Relaxed surfaces of NbMoSi4 (P2)

Miller indices refer to the conventional cell with roughly a = 4.7 Å, b = 13.1 Å, c = 4.7 Å, beta = 119.7°. A slab's termination, or an adsorbate's site, needn't be the most stable one. Unless it was free, the lattice is the bulk crystal's, which may come from another functional.

A (010) slab (3 Mo, 3 Nb and 12 Si atoms), relaxed in RPBE with the first 9 atoms held:
18
Lattice="4.7344 0 0 -2.3536 4.127 0 0 0 25.7657" pbc="T T F"
Si 2.424 1.394 6.134
Si -0.043 2.733 6.134
Nb 0 0 6.155
Si 1.178 0.741 8.307
Si 1.202 3.386 8.307
Mo -1.177 2.063 8.391
Nb 2.367 0 10.546
Si 0.044 1.41 10.53
Si 2.337 2.717 10.53
Nb 0 0 12.751
Si 2.318 1.403 12.767
Si 0.063 2.724 12.767
Mo -1.177 2.063 14.897
Si 1.182 0.756 14.988
Si 1.199 3.371 14.988
Mo 2.367 0 16.999
Si -0.078 1.403 17.191
Si 2.459 2.724 17.191

A (010) slab with H added as an adsorbate (1 H, 9 Mo, 9 Nb and 36 Si atoms), relaxed in RPBE with the first 27 atoms held:
55
Lattice="-7.088 4.127 0 -7.1152 -4.127 0 0 0 25.7657" pbc="T T F"
Si -9.426 -2.733 6.134
Si -7.158 -1.394 6.134
Si -2.424 -1.394 6.134
Si -11.779 1.394 6.134
Si -7.045 1.394 6.134
Si -4.778 2.733 6.134
Nb -9.469 0 6.155
Nb -4.734 0 6.155
Nb 0 0 6.155
Si -5.937 -3.386 8.307
Si -10.647 -0.741 8.307
Si -5.913 -0.741 8.307
Si -8.29 0.741 8.307
Si -3.556 0.741 8.307
Si -8.266 3.386 8.307
Mo -8.292 -2.063 8.391
Mo -3.558 -2.063 8.391
Mo -5.911 2.063 8.391
Si -7.071 -2.717 10.53
Si -9.513 -1.41 10.53
Si -4.779 -1.41 10.53
Nb -11.836 0 10.546
Nb -7.102 0 10.546
Nb -2.367 0 10.546
Si -9.425 1.41 10.53
Si -4.69 1.41 10.53
Si -7.132 2.717 10.53
Nb -9.464 -0.003 12.745
Nb -4.734 0 12.749
Nb -0.005 0.003 12.745
Si -4.801 -2.719 12.764
Si -11.783 -1.408 12.764
Si -7.05 -1.406 12.766
Si -7.148 1.409 12.771
Si -2.419 1.406 12.766
Si -9.409 2.718 12.771
Mo -8.292 -2.063 14.887
Mo -10.655 2.046 14.902
Mo -5.902 2.081 14.902
Si -5.927 -3.384 14.992
Si -5.914 -0.76 14.989
Si -10.657 -0.743 14.992
Si -8.287 0.756 14.992
Si -3.555 0.76 14.989
Si -8.269 3.371 14.992
Mo -7.095 0.003 17.001
Mo -2.374 -0.003 17.001
Mo -11.836 0 17.069
Si -7.19 -2.726 17.182
Si -9.394 -1.401 17.182
Si -4.656 -1.394 17.191
Si -9.547 1.416 17.198
Si -4.812 1.394 17.191
Si -7.01 2.711 17.198
H -11.836 0 18.817

A (010) slab with H added as an adsorbate (1 H, 9 Mo, 9 Nb and 36 Si atoms), relaxed in RPBE with the first 27 atoms held:
55
Lattice="-7.088 4.127 0 -7.1152 -4.127 0 0 0 25.7657" pbc="T T F"
Si -9.426 -2.733 6.134
Si -7.158 -1.394 6.134
Si -2.424 -1.394 6.134
Si -11.779 1.394 6.134
Si -7.045 1.394 6.134
Si -4.778 2.733 6.134
Nb -9.469 0 6.155
Nb -4.734 0 6.155
Nb 0 0 6.155
Si -5.937 -3.386 8.307
Si -10.647 -0.741 8.307
Si -5.913 -0.741 8.307
Si -8.29 0.741 8.307
Si -3.556 0.741 8.307
Si -8.266 3.386 8.307
Mo -8.292 -2.063 8.391
Mo -3.558 -2.063 8.391
Mo -5.911 2.063 8.391
Si -7.071 -2.717 10.53
Si -9.513 -1.41 10.53
Si -4.779 -1.41 10.53
Nb -11.836 0 10.546
Nb -7.102 0 10.546
Nb -2.367 0 10.546
Si -9.425 1.41 10.53
Si -4.69 1.41 10.53
Si -7.132 2.717 10.53
Nb -4.729 0 12.749
Si -9.517 -2.722 12.774
Si -4.791 -2.722 12.758
Si -11.777 -1.409 12.759
Si -7.056 -1.405 12.773
Nb -14.197 -0.002 12.751
Nb -9.461 -0.001 12.751
Si -7.143 1.402 12.767
Si -9.397 2.722 12.763
Mo -8.287 -2.071 14.937
Mo -3.553 -2.059 14.877
Mo -5.892 2.058 14.889
Si -5.917 -3.381 14.958
Si -5.908 -0.756 14.98
Si -10.657 -0.744 14.976
Si -3.535 0.743 14.995
Si -8.279 0.75 14.989
Si -8.265 3.367 14.996
Mo -11.848 0.03 16.995
Mo -7.089 -0.011 17.003
Mo -2.348 -0.011 17.024
Si -7.094 -2.68 17.195
Si -4.653 -1.367 17.168
Si -9.443 -1.255 17.17
Si -9.521 1.439 17.183
Si -4.769 1.408 17.194
Si -6.982 2.693 17.187
H -8.323 -3.242 18.257

A (010) slab with H added as an adsorbate (1 H, 9 Mo, 9 Nb and 36 Si atoms), relaxed in RPBE with the first 27 atoms held:
55
Lattice="-7.088 4.127 0 -7.1152 -4.127 0 0 0 25.7657" pbc="T T F"
Si -7.192 -2.726 6.079
Si -9.392 -1.401 6.079
Si -4.657 -1.401 6.079
Si -9.546 1.401 6.079
Si -4.811 1.401 6.079
Si -7.011 2.726 6.079
Mo -11.836 0 6.267
Mo -7.102 0 6.267
Mo -2.367 0 6.267
Si -5.93 -3.371 8.283
Si -10.654 -0.756 8.283
Si -5.919 -0.756 8.283
Si -8.284 0.756 8.283
Si -3.55 0.756 8.283
Si -8.273 3.371 8.283
Mo -8.292 -2.063 8.368
Mo -3.558 -2.063 8.368
Mo -5.911 2.063 8.368
Si -9.516 -2.71 10.508
Si -4.781 -2.71 10.508
Si -7.068 -1.417 10.508
Nb -9.469 0 10.516
Nb -4.734 0 10.516
Nb 0 0 10.516
Si -7.135 1.417 10.508
Si -9.422 2.71 10.508
Si -4.687 2.71 10.508
Si -7.054 -2.719 12.733
Si -9.532 -1.405 12.738
Nb -11.836 0.001 12.722
Nb -7.101 0 12.722
Nb -2.368 -0.001 12.725
Si -4.676 1.405 12.742
Si -7.148 2.716 12.737
Si -4.783 -1.406 12.752
Si -9.419 1.408 12.751
Si -5.936 -3.387 14.934
Mo -8.29 -2.058 14.853
Mo -10.641 2.053 14.926
Mo -5.916 2.062 14.871
Si -10.658 -0.752 14.97
Si -5.917 -0.747 14.96
Si -8.292 0.741 14.966
Si -3.551 0.743 14.97
Si -8.264 3.391 14.956
Nb -7.108 -4.079 17.086
Si -9.411 -2.695 17.129
Si -7.181 -1.375 17.114
Nb -9.467 0.002 17.113
Nb -4.755 0.012 17.113
Si -7.059 1.405 17.136
Si -4.729 -2.697 17.168
Si -2.396 -1.249 17.153
Si -4.847 2.724 17.157
H -10.73 0.911 18.327

A (010) slab with S added as an adsorbate (9 Mo, 9 Nb, 1 S and 36 Si atoms), relaxed in RPBE with the first 27 atoms held:
55
Lattice="-7.088 4.127 0 -7.1152 -4.127 0 0 0 25.7657" pbc="T T F"
Si -7.192 -2.726 6.079
Si -9.392 -1.401 6.079
Si -4.657 -1.401 6.079
Si -9.546 1.401 6.079
Si -4.811 1.401 6.079
Si -7.011 2.726 6.079
Mo -11.836 0 6.267
Mo -7.102 0 6.267
Mo -2.367 0 6.267
Si -5.93 -3.371 8.283
Si -10.654 -0.756 8.283
Si -5.919 -0.756 8.283
Si -8.284 0.756 8.283
Si -3.55 0.756 8.283
Si -8.273 3.371 8.283
Mo -8.292 -2.063 8.368
Mo -3.558 -2.063 8.368
Mo -5.911 2.063 8.368
Si -9.516 -2.71 10.508
Si -4.781 -2.71 10.508
Si -7.068 -1.417 10.508
Nb -9.469 0 10.516
Nb -4.734 0 10.516
Nb 0 0 10.516
Si -7.135 1.417 10.508
Si -9.422 2.71 10.508
Si -4.687 2.71 10.508
Si -7.053 -2.718 12.744
Si -9.519 -1.421 12.716
Si -4.789 -1.408 12.744
Nb -11.839 0.001 12.718
Nb -7.091 0.002 12.719
Nb -2.364 0.001 12.731
Si -9.411 1.422 12.717
Si -4.687 1.406 12.759
Si -7.127 2.723 12.759
Mo -8.294 -2.038 14.872
Si -10.61 -0.724 14.884
Si -8.315 0.738 14.885
Mo -10.631 2.053 14.872
Si -5.937 -3.367 14.975
Si -5.898 -0.745 14.979
Si -3.543 0.733 14.983
Mo -5.904 2.071 14.977
Si -8.266 3.407 14.98
Nb -7.118 -4.11 17.136
Si -9.425 -2.684 17.146
Si -7.179 -1.382 17.147
Si -11.762 -1.272 17.085
Nb -9.466 0.014 17.063
Nb -4.724 0.007 17.144
Si -7.174 1.311 17.084
Si -11.753 1.41 17.149
Si -9.506 2.712 17.145
S -5.898 2.061 18.826

A (010) slab with S added as an adsorbate (9 Mo, 9 Nb, 1 S and 36 Si atoms), relaxed in RPBE with the first 27 atoms held:
55
Lattice="-7.088 4.127 0 -7.1152 -4.127 0 0 0 25.7657" pbc="T T F"
Si -9.426 -2.733 6.134
Si -7.158 -1.394 6.134
Si -2.424 -1.394 6.134
Si -11.779 1.394 6.134
Si -7.045 1.394 6.134
Si -4.778 2.733 6.134
Nb -9.469 0 6.155
Nb -4.734 0 6.155
Nb 0 0 6.155
Si -5.937 -3.386 8.307
Si -10.647 -0.741 8.307
Si -5.913 -0.741 8.307
Si -8.29 0.741 8.307
Si -3.556 0.741 8.307
Si -8.266 3.386 8.307
Mo -8.292 -2.063 8.391
Mo -3.558 -2.063 8.391
Mo -5.911 2.063 8.391
Si -7.071 -2.717 10.53
Si -9.513 -1.41 10.53
Si -4.779 -1.41 10.53
Nb -11.836 0 10.546
Nb -7.102 0 10.546
Nb -2.367 0 10.546
Si -9.425 1.41 10.53
Si -4.69 1.41 10.53
Si -7.132 2.717 10.53
Nb -9.469 0.001 12.749
Si -7.151 1.41 12.749
Si -4.773 -2.721 12.785
Si -7.053 -1.411 12.75
Nb -4.732 -0.002 12.752
Si -2.418 1.403 12.764
Si -9.423 2.722 12.784
Si -4.673 2.719 12.759
Nb -7.087 4.124 12.751
Mo -8.287 -2.06 14.882
Si -5.944 -0.735 14.946
Mo -5.914 2.043 14.889
Si -5.934 -3.378 14.966
Mo -3.555 -2.052 15.006
Si -10.651 -0.77 14.965
Si -8.266 0.755 14.953
Si -3.547 0.756 14.993
Si -8.261 3.383 14.995
Mo -11.879 -0.074 16.967
Mo -7.122 -0.033 17.004
Mo -2.342 0.035 17.033
Si -7.181 -2.797 17.158
Si -9.458 -1.455 17.159
Si -4.869 -1.481 17.206
Si -9.512 1.172 17.222
Si -4.804 1.374 17.184
Si -7.048 2.702 17.181
S -3.225 -1.462 18.813
